Relaxed surfaces of TlRh2O4 (R-3m)

Miller indices refer to the conventional cell with roughly a = 6.1 Å, c = 19.3 Å. A slab's termination, or an adsorbate's site, needn't be the most stable one. Unless it was free, the lattice is the bulk crystal's, which may come from another functional.

A (0001) slab (16 O, 8 Rh and 4 Tl atoms), relaxed in r2SCAN:
28
Lattice="6.1454 0 0 -3.0727 5.3221 0 0 0 27.0879" pbc="T T F"
Tl 0 0 7.5
O 0 1.744 9.359
O -1.563 4.45 9.359
O 1.563 4.45 9.359
O 3.073 1.774 9.505
Rh 0 3.548 10.304
Rh 1.526 0.881 10.385
Rh 4.62 0.881 10.385
Rh 3.073 3.56 10.385
O 0 0 11.339
O -1.51 2.676 11.337
O 1.51 2.676 11.337
O 0 5.292 11.337
Tl 0 3.548 13.524
Tl 3.073 1.774 13.564
O 0 0 15.749
O 3.073 0.03 15.751
O 1.562 2.646 15.751
O 4.583 2.646 15.751
Rh 0 1.762 16.703
Rh -1.547 4.441 16.703
Rh 1.547 4.441 16.703
Rh 3.073 1.774 16.783
O 0 3.548 17.583
O 1.51 0.872 17.729
O 4.635 0.872 17.729
O 3.073 3.578 17.729
Tl 0 0 19.588

A (0001) slab (16 O, 8 Rh and 4 Tl atoms), relaxed in r2SCAN:
28
Lattice="6.1454 0 0 -3.0727 5.3221 0 0 0 27.3717" pbc="T T F"
Tl 0 0 7.555
O 1.509 0.871 9.459
O 4.636 0.871 9.459
O 0 3.548 9.501
O 3.073 3.579 9.459
Rh -1.531 2.664 10.423
Rh 1.531 2.664 10.423
Rh 0 5.316 10.423
Rh 0 0 10.506
O 3.073 1.774 11.32
O 0 1.798 11.442
O -1.516 4.423 11.442
O 1.516 4.423 11.442
Tl 0 3.548 13.523
Tl 0 0 13.849
O 0 1.75 15.929
O -1.557 4.447 15.929
O 1.557 4.447 15.929
O 3.073 1.774 16.052
Rh 1.531 0.884 16.948
Rh 4.614 0.884 16.948
Rh 0 3.548 16.866
Rh 3.073 3.554 16.948
O 0 0 17.871
O -1.509 2.677 17.913
O 1.509 2.677 17.913
O 0 5.291 17.913
Tl 0 3.548 19.817
